Relaxed structures: AlP0.6875Sb0.3125/Al0.9375Ga0.0625P on GaAs(001)

Each layer is strained to the substrate's lattice, and an alloy is one quasirandom cell.

A superlattice of the two layers (Al47GaP42Sb6), relaxed in r2SCAN:
96
Lattice="7.9917 0 0 0 7.9917 0 0 0 32.8871" pbc="T T T"
Al 0.126 7.989 0.728
Al 3.866 7.99 0.72
Al 0.01 4.002 0.875
Al 3.987 4.001 0.868
P 2.004 4.005 2.223
P 5.989 4.006 2.231
P 2.002 7.988 2.168
Sb 5.987 7.986 2.215
Al 2 1.979 3.524
Al 2.011 6.018 3.551
Al 5.99 2.132 3.687
Al 5.982 5.864 3.714
P 0.049 1.995 4.921
P 3.944 1.996 4.935
P 0.051 6.003 4.938
P 3.945 6.001 4.999
Al 0.144 3.994 6.212
Al 0.016 0.01 6.298
Al 3.983 0.04 6.346
Al 3.838 3.965 6.266
P 1.974 0.033 7.69
P 6.025 0.058 7.676
P 1.964 3.958 7.691
Sb 6.012 3.973 7.723
Al 1.987 5.975 8.949
Al 1.88 2.013 9.096
Al 5.995 6.178 9.114
Al 6.154 1.85 9.262
P 0.076 2.001 10.682
Sb 3.961 1.994 10.682
Sb 0.054 5.991 10.684
Sb 3.935 5.981 10.683
Al 0.187 0.142 12.151
Al 0.01 3.859 12.23
Al 3.785 7.988 12.305
Al 4.003 3.979 12.372
Sb 6.022 0.013 13.632
P 1.941 0.025 13.747
P 1.97 3.965 13.655
P 6.033 3.957 13.658
Al 1.96 5.961 15.018
Al 1.99 2.024 15.068
Al 6.027 5.851 15.102
Al 5.996 2.117 15.155
P 0.019 2.026 16.443
P 3.971 2.026 16.426
P 0.02 5.955 16.429
P 3.974 5.958 16.365
Al 0 7.985 17.727
Al 3.994 7.976 17.701
Al 0.024 3.994 17.789
Al 3.967 4.006 17.761
P 5.986 7.983 19.046
P 2.003 3.998 19.118
P 5.985 3.999 19.07
P 2.003 7.983 19.053
Al 2.002 1.982 20.405
Al 5.987 1.991 20.387
Al 1.999 6.004 20.413
Al 5.99 5.996 20.397
P 3.999 1.99 21.731
P 7.986 1.991 21.72
P 3.998 5.997 21.734
P 7.987 5.998 21.728
Al 3.995 3.995 23.056
Al 7.991 3.994 23.051
Al 3.997 7.989 23.063
Al 7.989 7.991 23.057
P 1.996 0 24.386
P 5.994 0.001 24.38
P 1.996 3.994 24.385
P 5.994 3.993 24.38
Al 1.997 1.996 25.717
Al 5.993 1.993 25.712
Al 1.996 5.994 25.714
Ga 5.994 5.997 25.71
P 4 1.992 27.042
P 7.987 1.991 27.042
P 3.999 5.999 27.044
P 7.988 5.999 27.046
Al 3.999 0 28.384
Al 7.988 0.001 28.383
Al 4.009 3.996 28.357
Al 7.977 3.994 28.357
P 1.997 3.996 29.646
P 1.997 0.001 29.714
P 5.994 0.002 29.725
P 5.993 3.995 29.705
Al 1.999 2.036 31.004
Al 1.997 5.956 31.002
Al 5.995 5.987 31.047
Al 5.993 2.006 31.05
P 0.024 2.036 32.364
P 3.972 2.036 32.356
P 0.023 5.959 32.354
P 3.972 5.958 32.35
